Relaxed surfaces of K2WMo2O10 (P212121)

Miller indices refer to the conventional cell with roughly a = 12.9 Å, b = 7.5 Å, c = 8.8 Å. A slab's termination, or an adsorbate's site, needn't be the most stable one. Unless it was free, the lattice is the bulk crystal's, which may come from another functional.

A (211) slab (40 K, 40 Mo, 200 O and 20 W atoms), relaxed in r2SCAN+rVV10+U with the first 89 atoms held:
300
Lattice="11.7639 0 0 -2.034 17.2303 0 0 0 38.9572" pbc="T T F"
O 1.284 4.719 16.356
W -1.774 15.625 16.415
K 4.385 4.396 16.511
O 2.189 7.273 16.473
O 4.878 7.145 16.605
O -0.288 7.076 16.659
O 3.5 9.682 16.651
O 0.624 9.533 16.755
O 6.337 9.819 16.873
O 1.889 12.006 16.989
W 4.732 0.929 17.118
Mo 1.448 1.388 17.058
O 9.592 9.206 17.152
O 4.855 12.112 17.237
O -1.059 12.136 17.311
O 7.762 12.369 17.423
K 8.65 0.292 17.636
W 1.375 5.932 17.602
O -0.111 14.797 17.644
O 6.488 14.749 17.718
O 3.162 0.016 17.777
O 9.177 14.63 17.858
O 3.837 17.09 17.89
Mo -0.716 8.811 17.97
K 3.649 14.322 18.035
O -1.363 17.105 17.968
O 4.612 2.262 18.232
O 1.645 2.518 18.314
O 7.559 2.594 18.331
O 2.842 5.53 18.45
Mo 7.597 13.696 18.495
O 10.502 2.729 18.552
Mo -0.858 13.27 18.564
O 6.05 4.864 18.719
O 0.035 5.18 18.805
O 8.89 5.037 18.898
O 7.529 7.54 18.919
O 0.964 7.619 18.926
O 10.237 7.442 19.085
K 7.924 10.226 19.15
O -0.591 9.974 19.222
Mo 0.318 16.267 19.245
Mo 7.359 3.95 19.34
K 2.115 10.497 19.278
K 4.749 7.328 19.373
O 0.451 12.74 19.533
O 5.217 10.373 19.615
O 9.374 12.935 19.688
O 1.774 15.491 19.717
Mo 10.667 3.922 19.77
O 6.465 12.856 19.839
W 8.667 6.874 20.057
O -1.023 15.127 20.081
O 3.658 12.535 20.222
O 7.866 15.037 20.239
O 2.226 0.394 20.283
K 2.852 3.524 20.437
O 5.029 15.272 20.354
K 5.476 0.346 20.541
Mo 0.187 6.858 20.519
O 8.182 0.824 20.644
W 5.125 11.729 20.703
K 11.284 0.5 20.799
O 9.088 3.377 20.761
O 0.013 3.25 20.893
O 6.611 3.18 20.947
O 10.399 5.786 20.939
O 7.523 5.637 21.043
O 1.472 5.923 21.161
O 8.788 8.11 21.277
Mo 6.313 14.722 21.345
O 4.727 5.311 21.44
W 9.597 14.264 21.406
O -0.009 8.216 21.525
O 5.84 8.24 21.599
O 2.897 8.473 21.711
W 8.274 2.036 21.889
O 6.788 10.901 21.932
K 1.751 13.626 21.923
O 1.623 10.853 22.006
O 4.312 10.734 22.146
O 8.027 13.35 22.064
O -1.028 13.195 22.177
Mo 6.183 4.915 22.258
K -1.216 10.426 22.322
O 5.536 13.209 22.256
O 9.477 15.597 22.52
O 0.66 15.929 22.619
O 6.51 15.853 22.601
O -0.918 12.336 7.656
O -1.7 15.004 7.859
O 7.609 16.435 7.938
O 10.743 3.082 8.461
W -0.822 13.587 8.81
Mo 8.976 16.146 8.911
O 7.616 3.059 8.974
K 7.577 0.498 9.215
O 11.658 0.463 9.216
O 6.358 5.462 9.224
O -0.005 5.943 9.213
O 0.865 13.716 9.19
O 9.187 5.349 9.253
Mo 10.775 4.151 9.754
Mo 7.655 4.539 9.844
K 3.812 4.886 9.756
O 5.482 10.334 9.781
O 8.586 10.528 9.937
O 4.021 12.599 10.186
O 9.975 12.861 10.253
O -1.085 15.35 10.294
O 6.891 12.833 10.363
O 5.412 15.353 10.427
O 8.123 15.423 10.415
O 0.483 3.793 10.647
K 1.725 1.216 10.845
Mo 0.386 6.645 10.824
Mo 5.356 11.702 10.763
K 2.669 14.917 10.819
O 5.44 0.981 10.876
O 0.284 8.364 10.86
O 9.526 3.611 11.055
Mo 8.635 11.7 11.149
O 6.414 3.549 11.304
O 2.013 6.228 11.257
W 6.619 14.672 11.471
O 3.698 2.965 11.588
O 7.888 5.591 11.721
O 10.721 5.938 11.756
O 4.988 5.9 11.874
K 3.561 8.247 11.944
K 0.604 11.405 11.92
Mo 10.01 14.714 11.9
W 5.255 2.265 12.037
K 9.089 8.206 12.191
O 6.182 8.572 12.173
O 7.073 11.137 12.168
O 8.452 13.655 12.228
O 9.712 11.036 12.327
O 4.599 10.941 12.393
O 5.502 13.425 12.487
O -0.471 13.809 12.604
Mo 6.288 5.254 12.786
O 2.683 13.032 12.842
O 6.795 15.821 12.759
O 9.765 16.134 12.822
W 9.588 4.752 12.897
O 3.763 15.987 13.008
O 0.812 16.268 13.145
W 6.273 9.841 13.347
O 6.767 1.45 13.351
K 1.888 4.208 13.416
O 4.329 1.231 13.489
O 1.615 1.457 13.464
O 8.056 3.804 13.48
O 10.796 3.685 13.555
O 5.526 3.756 13.704
Mo 4.155 12.692 13.667
K 10.412 0.902 13.851
O 0.694 6.526 13.986
O 9.472 6.005 14.106
O 6.57 6.341 14.07
Mo 2.751 0.387 14.193
O 7.738 9.46 14.214
Mo 3.972 17.14 14.241
O 3.606 6.647 14.258
O -0.828 8.755 14.383
O 4.913 9.09 14.548
O 1.983 8.936 14.607
O 0.633 11.438 14.626
O 5.831 11.536 14.649
O 3.342 11.324 14.801
O 4.23 13.855 14.924
K 1.06 14.152 14.895
Mo 7.199 2.902 14.974
Mo 0.462 7.843 15.048
K 6.948 14.37 15.018
K 9.616 11.236 15.096
O 5.287 16.632 15.22
O -1.681 14.276 15.317
O 2.459 16.825 15.396
O 8.642 2.116 15.478
Mo 3.776 7.83 15.486
O -0.444 16.765 15.557
O 5.851 1.79 15.788
W 1.773 10.774 15.768
O 3.005 1.711 15.95
O 8.508 16.417 15.949
O 7.101 4.28 15.985
O 0.155 1.938 16.078
K 7.731 7.4 16.166
Mo 5.053 10.754 16.233
K 10.341 4.216 16.256
O 9.734 1.633 22.74
Mo 2.75 9.813 22.772
O 3.612 16.065 22.792
O 1.195 0.971 22.946
Mo 6.06 9.364 22.86
O 4.039 1.161 23.132
O 6.923 1.324 23.099
O 2.672 3.668 23.141
O 7.859 3.735 23.31
O 5.394 3.55 23.382
K 3.049 6.322 23.383
O 6.315 6.072 23.522
K 9.079 6.598 23.476
Mo 7.205 12.369 23.525
Mo 2.498 0.073 23.598
K -0.104 3.422 23.603
O 0.414 6.527 23.824
O 7.39 8.826 23.797
Mo 5.768 0.009 24.03
O 4.547 9.01 23.989
O 8.676 11.614 24.014
O 1.667 8.986 24.139
W 3.755 2.967 24.307
O 5.909 11.189 24.356
O 10.609 8.667 24.456
O 3.046 11.129 24.524
O 0.217 11.368 24.637
O 7.024 13.686 24.605
Mo 7.06 2.95 24.845
K 7.725 16.769 24.77
W 0.31 7.856 24.938
K -1.354 13.591 24.897
O 1.337 14.184 24.903
O 2.177 16.742 25.002
K 4.341 13.835 25.12
O 4.874 16.58 25.137
O 2.618 1.744 25.242
O 5.527 1.896 25.229
O -0.3 16.521 25.205
O 8.279 1.936 25.416
O 9.968 4.702 25.367
O 11.566 1.411 25.534
O 3.925 4.215 25.51
Mo 1.494 10.819 25.64
O 1.063 4.419 25.715
W 4.747 10.356 25.716
K 8.703 9.807 26.03
O 8.652 6.899 26.142
O 6.885 4.164 26.166
K 5.405 6.599 26.22
O 2.066 7.011 26.166
W 1.326 15.366 26.185
O -0.421 6.847 26.366
O 3.203 9.478 26.417
Mo 1.165 0.983 26.46
O 0.714 9.301 26.535
O 5.939 9.311 26.467
Mo 9.773 5.731 26.719
O 4.653 11.734 26.754
O 1.72 11.966 26.875
Mo 1.267 5.483 27.024
O 2.842 15.075 27.018
O 8.806 14.146 27.128
O -1.188 12.013 27.215
O 0.055 14.612 27.347
O 0.916 17.105 27.448
O 5.975 14.099 27.528
O 7.501 16.791 27.505
O 1.367 2.244 27.606
O -1.641 16.953 27.636
K 3.99 2.467 27.754
K 4.919 16.829 27.783
O 8.797 4.643 27.889
Mo 2.339 8.445 27.87
O 2.488 4.813 28.027
O -0.332 5.113 28.074
O 7.258 11.739 28.074
Mo 7.472 13.471 28.118
W 6.943 4.124 28.333
O 5.285 4.684 28.295
O 7.137 6.689 28.431
O 3.858 7.782 28.395
O 6.786 2.4 28.453
Mo -1.1 13.212 28.478
O 1.095 7.209 28.558
O 9.81 7.145 28.666
W 8.599 16.293 28.771
O 2.066 9.749 28.945
K 2.759 13.164 28.897
K 6.245 9.294 29.046
Mo 0.117 16.354 29.015
K -0.585 9.939 29.252
O -1.432 15.24 29.349
O 9.209 12.827 29.407
O 0.177 12.656 29.492
O 7.604 14.878 29.5
Mo 8.377 6.458 29.674
O 1.422 15.5 29.723
K -0.135 2.765 29.791
W -0.273 6.315 29.891
O 10.53 0.311 29.952
O 1.892 0.521 29.966
O 7.421 4.706 30.035
K 3.593 5.738 30.127
O 9.95 5.456 30.491
O 0.947 5.274 30.596
O 7.971 7.649 30.825
O -0.233 7.792 30.8

A (110) slab (16 K, 16 Mo, 80 O and 8 W atoms), relaxed in r2SCAN+rVV10+U with the first 50 atoms held:
120
Lattice="9.0088 0 0 0 14.8278 0 0 0 29.568" pbc="T T F"
O 8.157 11.045 12.152
Mo 0.842 11.258 12.301
O 0.781 1.016 12.416
W 8.088 0.651 12.497
O 5.872 0.861 12.559
W 0.92 7.992 12.62
O 3.137 8.147 12.775
O 8.228 8.096 12.979
K 6.034 12.651 13.035
O 3.403 5.348 13.196
K 7.479 5.484 13.181
O 1.101 12.703 13.162
O 5.267 9.989 13.409
O 1.334 9.906 13.586
O 7.675 2.416 13.714
Mo 5.417 2.66 13.771
Mo 3.592 10.073 13.772
O 3.742 2.301 13.871
Mo 3.663 6.795 14.052
O 5.356 7.028 14.168
K 2.601 14.617 14.192
O 1.414 7.247 14.333
O 7.96 14.711 14.286
O 3.402 11.553 14.615
O 5.607 4.109 14.666
O 1.102 4.624 14.902
O 7.907 12.007 14.953
O 5.919 1.486 15.235
O 3.456 8.85 15.282
O 0.851 1.704 15.4
K 7.106 8.943 15.376
Mo 8.167 1.937 15.516
O 8.246 6.431 15.697
Mo 0.913 6.073 15.797
Mo 8.096 13.487 15.796
O 3.17 6.316 15.854
O 5.839 13.654 15.982
O 0.763 13.571 16.159
K 2.974 3.249 16.387
O 7.908 3.385 16.372
O 5.606 10.857 16.406
K 1.53 10.909 16.533
O 3.724 0.637 16.589
O 7.641 0.585 16.793
W 5.425 0.741 16.948
O 1.368 7.871 17.009
W 3.584 8.082 17.071
O 5.285 7.717 17.152
Mo 5.346 12.302 17.267
O 3.653 12.516 17.416
O 7.853 3.499 7.849
O 9.003 5.848 7.811
K 2.141 4.473 8.001
O 1.402 8.224 8.402
O 8.232 0.812 8.538
O 8.747 10.375 8.56
O 5.915 5.378 8.729
O 2.818 10.51 8.832
Mo 7.773 5.772 9.005
Mo 8.2 2.426 9.167
Mo 1.128 9.656 9.237
K 7.392 12.696 9.385
O 5.906 2.766 9.544
O 0.883 2.704 9.56
O 7.774 7.35 9.694
O 5.76 14.76 9.88
K 1.585 0.14 9.967
O 3.505 13.234 10.033
O 3.629 4.545 10.128
O 7.93 4.562 10.344
O 5.184 11.093 10.255
W 3.486 11.53 10.266
W 5.337 4.588 10.387
O 1.319 11.665 10.516
Mo 5.429 1.358 10.753
O 3.711 1.486 10.849
O 7.625 1.767 11.042
O 1.013 9.188 11.068
K 6.197 8.663 11.287
O 5.634 6.003 11.361
O 1.021 6.508 11.742
O 7.94 13.94 11.674
O 5.527 3.376 11.973
K 1.827 3.558 12.006
O 3.157 10.975 12.043
O 7.661 12.585 17.525
K 6.332 5.175 17.562
O 1.022 5.356 17.595
O 5.525 2.224 17.826
O 3.436 9.62 17.894
O 1.13 2.729 18.207
K 1.692 0.07 18.281
O 3.12 6.965 18.526
O 5.518 14.373 18.5
O 8.215 7.247 18.719
Mo 0.924 7.375 18.816
O 5.824 11.895 19.052
W 0.832 4.145 19.181
O 3.426 4.171 19.224
W 7.99 12.03 19.302
O 0.68 12.467 19.313
O 8.133 4.188 19.44
O 8.01 10.326 19.535
K 6.09 8.592 19.601
O 1.256 8.8 19.689
O 3.27 1.382 19.874
O 1.402 5.967 20.024
O 5.387 6.028 20.008
K 2.887 10.864 20.183
Mo 5.632 13.904 20.331
Mo 3.696 6.307 20.401
Mo 3.269 2.961 20.563
O 7.322 13.051 20.736
O 1.41 3.354 20.839
O 3.728 7.921 21.03
O 4.243 13.185 21.008
O 5.907 0.509 21.166
K 6.645 4.259 21.567
O 3.349 5.233 21.719
O 4.498 2.885 21.757

A (121) slab (32 K, 32 Mo, 160 O and 16 W atoms), relaxed in r2SCAN+rVV10+U with the first 110 atoms held:
240
Lattice="15.6138 0 0 -5.218 16.5467 0 0 0 30.1383" pbc="T T F"
O 12.604 7.595 12.135
O 2.21 15.958 12.228
K 1.838 3.258 12.335
O 4.183 11.614 12.266
O 4.912 16.37 12.278
O 14.373 3.084 12.396
O 11.533 2.786 12.517
Mo -1.51 6.873 12.54
Mo 12.094 10.9 12.571
W 3.708 15.158 12.614
O 6.233 6.36 12.662
O 9.02 7.108 12.72
K 8.812 2.157 12.773
O -4.167 14.751 12.826
O -1.996 10.224 12.915
O 3.443 5.865 12.951
K 0.643 10.241 13.008
O 8.668 14.225 13.046
W -2.181 13.887 13.106
Mo 8.264 5.637 13.174
K 8.047 9.674 13.152
O 10.905 9.812 13.151
O 5.216 13.693 13.203
K 4.968 0.83 13.446
O 12.997 5.076 13.379
O -0.004 5.488 13.392
W 4.78 4.884 13.481
Mo 9.949 13.199 13.539
O 2.603 13.463 13.545
O 2.11 0.748 13.557
O -0.844 12.885 13.595
O 9.545 4.639 13.721
O 15.011 0.316 13.755
K 12.372 0.382 13.823
K 4.203 8.354 13.84
O -3.634 12.362 13.83
O 4.021 3.391 13.961
O 6.766 4.154 14.02
Mo -4.297 16.19 14.104
W -1.109 3.744 14.228
O 1.482 7.78 14.203
Mo 4.109 11.964 14.175
O -1.358 7.508 14.375
K 11.177 7.357 14.481
O 2.932 10.756 14.494
O 5.609 11.215 14.527
O 9.193 11.974 14.472
O 3.613 15.526 14.508
O 0.389 2.965 14.654
O 0.658 15.214 14.659
O -2.461 14.806 14.804
O 7.759 6.257 14.944
Mo 0.717 6.425 14.921
O 13.301 2.765 15.019
O 10.083 1.291 15.107
O 10.454 14.278 15.074
O 5.06 5.73 15.217
Mo 1.882 14.161 15.197
O 7.406 1.051 15.499
O 1.941 5.375 15.464
O 8.994 8.602 15.535
O -1.014 5.07 15.63
O 12.626 9.414 15.592
O -0.286 9.826 15.642
K 7.036 13.261 15.699
O 3.957 13.087 15.76
Mo 8.906 0.329 15.904
Mo 6.896 4.356 15.935
O 1.117 12.789 15.881
W -1.49 8.614 15.978
O -4.183 16.363 16.026
O 3.822 0.565 16.084
K -1.604 12.159 16.137
O 6.249 8.207 16.19
O 8.42 3.68 16.279
O 8.641 15.868 16.315
K 11.059 3.697 16.372
O 3.47 7.681 16.41
K 2.849 3.13 16.517
O 5.707 3.268 16.515
W 8.235 7.343 16.47
Mo -2.152 15.639 16.538
O 0.018 7.149 16.567
O 2.581 15.079 16.743
K 10.166 10.833 16.81
W 9.978 14.887 16.845
O 5.194 15.491 16.756
Mo 4.751 6.655 16.903
O 13.019 6.919 16.909
O 7.307 10.751 16.922
O 9.572 6.341 16.959
O 4.595 10.319 17.119
O -0.871 14.642 17.085
K 14.619 1.81 17.204
O 6.782 5.818 17.194
K 1.956 10.385 17.187
O 9.219 13.394 17.325
O -3.65 14.156 17.385
Mo -1.089 5.42 17.539
Mo 6.118 9.646 17.468
O 11.898 1.236 17.567
W 4.089 13.747 17.592
O 9.058 0.964 17.739
K 5.979 0.813 17.845
O 3.995 5.43 17.836
O 13.348 4.212 17.858
O 0.411 4.671 17.891
O -1.584 8.982 17.872
O 11.074 8.67 18.023
O 5.587 12.968 18.018
O 3.628 12.107 7.834
O 0.841 12.128 8.021
O 13.295 5.408 8.104
O 1.553 9.524 8.064
O 5.116 14.587 8.301
O 7.661 2.636 8.393
Mo 2.112 11.11 8.505
K -0.653 8.472 8.73
O 5.073 2.28 8.755
O 9.08 5.1 8.767
O 11.388 12.14 8.797
O 2.462 14.292 8.85
K 6.625 9.656 8.999
Mo 3.98 13.548 9.02
O -1.924 13.728 9.143
O 0.143 5.86 9.18
O 3.971 9.799 9.2
O -0.467 3.111 9.275
O -1.398 11.024 9.305
Mo 6.859 1.106 9.439
W -1.278 4.867 9.353
O 8.872 12.722 9.425
O 0.472 16.366 9.428
O 8.355 0.286 9.519
W 8.261 3.865 9.644
O 6.29 4.632 9.569
Mo -2.539 12.228 9.687
K 10.856 0.475 9.757
O 3.241 4.211 9.776
O 9.257 10.034 9.827
K -2.06 16.5 9.786
W 10.018 11.585 10.035
O 5.183 12.127 10.022
O 7.326 7.259 10.133
K 9.968 7.317 10.117
Mo 4.598 3.234 10.177
O 12.949 3.476 10.248
O 4.66 6.789 10.312
O 2.266 11.463 10.293
O 9.531 2.903 10.374
O 13.414 0.829 10.566
K 9.238 15.036 10.607
Mo 6.164 6.134 10.75
K 2.159 6.77 10.69
O 11.85 10.674 10.699
Mo 14.547 2.097 10.778
K 0.792 14.005 10.765
O 6.728 2.143 10.894
W 3.996 10.163 10.948
O 6.713 14.366 10.899
O 0.422 1.257 10.959
O -1.745 5.578 11.039
O 3.945 14.112 11.018
O 3.886 2.018 11.219
O 10.983 5.267 11.348
O 7.981 4.854 11.461
O 5.526 9.451 11.456
O -2.579 12.702 11.531
Mo 5.903 12.991 11.549
O 5.247 4.312 11.745
O -0.341 7.779 11.671
O 2.802 9.127 11.722
Mo 12.206 4.208 11.848
O 10.182 12.248 11.808
O 7.143 11.898 12.023
O -1.449 15.104 12.105
O 8.027 8.263 18.213
O -2.641 16.227 18.276
Mo 6.014 16.371 18.259
O -0.27 11.519 18.354
O 5.145 7.829 18.49
O 2.901 12.808 18.457
Mo 12.294 7.585 18.558
O -2.997 11.153 18.563
O 10.244 15.682 18.554
O 3.863 1.967 18.791
O 7.238 15.314 18.754
O 1.036 1.885 19.131
O -1.346 6.489 19.121
Mo -1.472 10.511 19.096
O 4.31 15.031 19.091
O 7.408 2.748 19.204
O 11.485 6.195 19.179
K 1.872 6.633 19.324
Mo -3.591 14.421 19.283
W 8.928 1.907 19.383
K 8.93 5.506 19.388
O 6.356 9.818 19.35
O 10.048 3.222 19.576
O 13.889 1.132 19.655
O -2.071 13.785 19.703
O 0.369 9.202 19.825
K 8.24 13.22 19.832
O 10.521 0.579 19.858
W 3.153 0.744 19.855
K 0.434 13.654 19.852
Mo 8.281 8.954 19.966
O 10.886 13.303 19.957
O -2.641 8.447 20.095
O 8.95 10.526 20.141
K 4.739 3.98 20.204
W 5.252 8.224 20.336
O -0.658 16.373 20.304
Mo 15.135 0.183 20.393
K 12.612 3.68 20.447
O 2.175 4.228 20.426
O -3.665 15.952 20.45
Mo 1.026 2.935 20.583
O 9.479 7.901 20.557
O -0.475 3.752 20.692
O 4.039 9.347 20.825
O -1.473 10.85 20.829
Mo 3.949 15.692 20.835
O 8.343 0.893 20.894
O 4.749 6.651 20.869
W -1.328 7.137 21.077
K 11.524 10.886 21.068
K 3.386 11.888 21.147
O 2.62 14.641 21.126
O 0.251 6.46 21.246
O 6.95 8.338 21.211
O 9.131 15.468 21.229
O 2.689 1.783 21.276
O 0.142 1.354 21.627
Mo 0.445 9.685 21.565
O 0.946 11.353 21.765
O 13.203 6.053 21.858
O 5.1 15.26 21.991
O -1.056 8.619 22.229
O 1.728 8.822 22.258
